Relaxed crystal structures

FeSb3O6 (P63/mmc), relaxed in r2SCAN+U+rVV10:
{"group": "P6_3/mmc", "cell": {"a": 6.111, "c": 9.784}, "sites": [["Fe", "2c", "1/3", "2/3", 0.25], ["Sb", "2a", 0, 0, 0], ["Sb", "4f", "1/3", "2/3", 0.5346], ["O", "12k", 0.192, 0.384, 0.1037]]}

FeSb3O6 (R3c), relaxed in r2SCAN+U+rVV10:
{"group": "R3c", "cell": {"a": 15.504, "c": 5.351}, "sites": [["Fe", "6a", 0, 0, 0], ["Sb", "18b", 0.2367, 0.1937, 0.2737], ["O", "18b", 0.0946, 0.0992, 0.2504], ["O", "18b", 0.2713, 0.1703, -0.062]]}

FeSb3O6 (Ia-3), relaxed in r2SCAN+U+rVV10:
{"group": "Ia-3", "cell": {"a": 10.428}, "sites": [["Fe", "8b", 0.25, 0.25, 0.25], ["Sb", "24d", 0.4861, 0, 0.25], ["O", "48e", 0.3913, 0.1734, 0.3691]]}

FeSb3O6 (P21/c), relaxed in r2SCAN+U+rVV10:
{"group": "P2_1/c", "cell": {"a": 22.82, "b": 4.788, "c": 5.362, "beta": 91.98}, "sites": [["Fe", "4e", 0.0445, 0.0305, 0.6895], ["O", "4e", 0.0277, 0.7873, 0.3862], ["O", "4e", 0.0924, 0.2565, 0.4526], ["Sb", "4e", 0.1594, 0.4691, 0.6297], ["O", "4e", 0.197, 0.3542, 0.3058], ["Sb", "4e", 0.2978, 0.5323, 0.2932], ["O", "4e", 0.2601, 0.648, 0.6137], ["O", "4e", 0.3642, 0.75, 0.4662], ["Sb", "4e", 0.4307, 0.9673, 0.3128], ["O", "4e", 0.4685, 0.8516, 0.644]]}

FeSb3O6 (Pc), relaxed in r2SCAN+U+rVV10:
{"group": "Pc", "cell": {"a": 44.973, "b": 4.889, "c": 5.37, "beta": 91.36}, "sites": [["O", "2a", 0.9003, 0.3969, 0.88], ["Sb", "2a", 0.9203, 0.2923, 0.2155], ["O", "2a", 0.9521, 0.4632, 0.5493], ["Fe", "2a", 0.9755, 0.7452, 0.2977], ["O", "2a", 0.983, 0.9287, 0.621], ["O", "2a", 0.014, 0.5875, 0.326], ["Fe", "2a", 0.022, 0.7568, 0.674], ["O", "2a", 0.0404, 0.0549, 0.4551], ["Fe", "2a", 0.06, 0.2372, 0.7359], ["O", "2a", 0.0663, 0.5881, 0.5858], ["O", "2a", 0.0981, 0.0659, 0.7916], ["Fe", "2a", 0.1057, 0.2637, 0.1163], ["O", "2a", 0.1268, 0.5275, 0.8904], ["Sb", "2a", 0.1625, 0.7188, 0.0553], ["O", "2a", 0.1802, 0.6061, 0.7267], ["O", "2a", 0.2128, 0.8979, 0.0299], ["Sb", "2a", 0.2326, 0.7908, 0.7068], ["O", "2a", 0.2653, 0.0076, 0.8823], ["Sb", "2a", 0.3001, 0.2163, 0.7347], ["O", "2a", 0.3183, 0.1011, 0.0649], ["O", "2a", 0.3502, 0.3993, 0.7765], ["Sb", "2a", 0.3702, 0.2907, 0.1068], ["O", "2a", 0.4027, 0.5085, 0.9433], ["Sb", "2a", 0.4376, 0.7165, 0.1043], ["O", "2a", 0.4558, 0.6013, 0.7812], ["O", "2a", 0.4878, 0.8991, 0.0821], ["Sb", "2a", 0.5078, 0.7907, 0.7597], ["O", "2a", 0.5403, 0.0082, 0.9358], ["Sb", "2a", 0.5752, 0.2165, 0.7883], ["O", "2a", 0.5934, 0.1012, 0.1186], ["O", "2a", 0.6253, 0.3992, 0.8303], ["Sb", "2a", 0.6453, 0.2907, 0.1606], ["O", "2a", 0.6778, 0.5083, -0.0029], ["Sb", "2a", 0.7127, 0.7165, 0.1582], ["O", "2a", 0.7309, 0.6013, 0.8351], ["O", "2a", 0.7628, 0.8991, 0.136], ["Sb", "2a", 0.7828, 0.7906, 0.8136], ["O", "2a", 0.8154, 0.0079, 0.9898], ["Sb", "2a", 0.8502, 0.2161, 0.8417], ["O", "2a", 0.8684, 0.102, 0.1725]]}

FeSb3O6 (P21/c), relaxed in r2SCAN+U+rVV10:
{"group": "P2_1/c", "cell": {"a": 44.366, "b": 4.971, "c": 5.395, "beta": 91.02}, "sites": [["O", "4e", 0.0163, 0.8439, 0.3364], ["Fe", "4e", 0.0243, 0.0091, 0.6938], ["O", "4e", 0.0419, 0.3083, 0.4762], ["Fe", "4e", 0.0587, 0.5151, 0.7544], ["O", "4e", 0.0683, 0.8524, 0.5999], ["O", "4e", 0.1001, 0.3576, 0.7871], ["Sb", "4e", 0.1179, 0.467, 0.1275], ["O", "4e", 0.1518, 0.2525, 0.9683], ["Sb", "4e", 0.1859, 0.0421, 0.1339], ["O", "4e", 0.2053, 0.15, 0.8111], ["O", "4e", 0.2376, 0.85, 0.1071], ["Sb", "4e", 0.2569, 0.9586, 0.7844], ["O", "4e", 0.2911, 0.7502, 0.9498], ["Sb", "4e", 0.3252, 0.5415, 0.7944], ["O", "4e", 0.3445, 0.6499, 0.1229], ["O", "4e", 0.3769, 0.35, 0.8367], ["Sb", "4e", 0.3962, 0.4585, 0.1651], ["O", "4e", 0.4303, 0.2498, 0.0096], ["Sb", "4e", 0.4645, 0.0414, 0.1749], ["O", "4e", 0.4838, 0.15, 0.8522]]}

FeSb3O6 (P-1), relaxed in r2SCAN+U+rVV10:
{"group": "P-1", "cell": {"a": 5.407, "b": 11.415, "c": 5.409, "alpha": 92.36, "beta": 93.28, "gamma": 99.22}, "sites": [["Fe", "2i", 0.1046, 0.1052, 0.1802], ["Sb", "2i", 0.4394, 0.3759, 0.182], ["Sb", "2i", 0.4437, 0.1127, 0.6879], ["Sb", "2i", 0.0455, 0.3454, 0.662], ["O", "2i", 0.1633, 0.245, 0.008], ["O", "2i", 0.1548, 0.1987, 0.5102], ["O", "2i", 0.1887, 0.0101, 0.859], ["O", "2i", 0.3665, 0.4345, 0.8402], ["O", "2i", 0.3777, 0.0429, 0.3407], ["O", "2i", 0.1779, 0.4344, 0.3654]]}

FeSb3O6 (Cc), relaxed in r2SCAN+U+rVV10:
{"group": "Cc", "cell": {"a": 23.317, "b": 4.997, "c": 5.387, "beta": 101.66}, "sites": [["Fe", "4a", 0.0456, 0.7079, 0.738], ["O", "4a", 0.0399, 0.3978, 0.5554], ["O", "4a", 0.1117, -0.0939, 0.6844], ["Sb", "4a", 0.161, 0.1939, 0.8833], ["O", "4a", 0.2092, 0.0848, 0.6017], ["O", "4a", 0.2695, 0.4092, 0.9288], ["Sb", "4a", 0.2963, 0.2658, 0.6267], ["O", "4a", 0.3775, 0.4551, 0.8213], ["Sb", "4a", 0.4314, 0.6939, 0.6765], ["O", "4a", 0.4771, 0.6001, 0.0565]]}

ZnSb3O5F (Cc), relaxed in r2SCAN+U+rVV10:
{"group": "Cc", "cell": {"a": 23.825, "b": 4.923, "c": 5.314, "beta": 105.38}, "sites": [["Zn", "4a", 0.0456, 0.7857, 0.738], ["F", "4a", 0.0358, 0.4397, 0.5343], ["O", "4a", 0.0962, -0.0335, 0.5318], ["Sb", "4a", 0.1528, 0.2038, 0.7938], ["O", "4a", 0.1973, 0.1053, 0.5048], ["O", "4a", 0.2612, 0.398, 0.8786], ["Sb", "4a", 0.2881, 0.2666, 0.5764], ["O", "4a", 0.3668, 0.459, 0.7982], ["Sb", "4a", 0.4222, 0.6987, 0.6765], ["O", "4a", 0.4683, 0.583, 0.0539]]}

GaSb3O6 (P21/c), no spin, relaxed in r2SCAN+U+rVV10:
{"group": "P2_1/c", "cell": {"a": 44.14, "b": 4.938, "c": 5.35, "beta": 91}, "sites": [["O", "4e", 0.0159, 0.8448, 0.3389], ["Ga", "4e", 0.0241, 0.005, 0.6965], ["O", "4e", 0.0413, 0.3059, 0.4788], ["Ga", "4e", 0.0575, 0.5114, 0.7575], ["O", "4e", 0.0666, 0.8521, 0.605], ["O", "4e", 0.0982, 0.363, 0.7859], ["Sb", "4e", 0.1162, 0.4699, 0.1327], ["O", "4e", 0.1499, 0.2518, 0.9667], ["Sb", "4e", 0.1842, 0.0396, 0.1342], ["O", "4e", 0.2036, 0.1485, 0.8091], ["O", "4e", 0.2362, 0.8516, 0.11], ["Sb", "4e", 0.2556, 0.9607, 0.7849], ["O", "4e", 0.2899, 0.7499, 0.9529], ["Sb", "4e", 0.3243, 0.5392, 0.7948], ["O", "4e", 0.3437, 0.6483, 0.1255], ["O", "4e", 0.3763, 0.3517, 0.8341], ["Sb", "4e", 0.3957, 0.4608, 0.1649], ["O", "4e", 0.43, 0.25, 0.0068], ["Sb", "4e", 0.4643, 0.0392, 0.1748], ["O", "4e", 0.4837, 0.1484, 0.8496]]}

GaSb3O6 (Cc), no spin, relaxed in r2SCAN+U+rVV10:
{"group": "Cc", "cell": {"a": 22.891, "b": 5.006, "c": 5.352, "beta": 101.46}, "sites": [["Ga", "4a", 0.0456, 0.6983, 0.738], ["O", "4a", 0.0383, 0.3839, 0.5608], ["O", "4a", 0.111, -0.1059, 0.6947], ["Sb", "4a", 0.1602, 0.1947, 0.8822], ["O", "4a", 0.2093, 0.0777, 0.6063], ["O", "4a", 0.2697, 0.4086, 0.9282], ["Sb", "4a", 0.2981, 0.2669, 0.6253], ["O", "4a", 0.3794, 0.4564, 0.8217], ["Sb", "4a", 0.4343, 0.6979, 0.6734], ["O", "4a", 0.4793, 0.6086, 0.062]]}

FeSb3O6 (P21/c), relaxed in r2SCAN+U+rVV10:
{"group": "P2_1/c", "cell": {"a": 11.117, "b": 5.024, "c": 11.416, "beta": 112.76}, "sites": [["Fe", "4e", 0.0175, 0.0521, 0.36], ["Sb", "4e", 0.1527, 0.0392, 0.1157], ["Sb", "4e", 0.2916, 0.047, 0.8908], ["Sb", "4e", 0.4383, 0.5686, 0.134], ["O", "4e", 0.0184, 0.7436, 0.477], ["O", "4e", 0.0624, 0.6207, 0.7329], ["O", "4e", 0.1766, 0.0934, 0.7111], ["O", "4e", 0.1848, 0.2305, 0.4558], ["O", "4e", 0.3997, 0.1376, 0.3955], ["O", "4e", 0.4833, 0.1901, 0.1826]]}
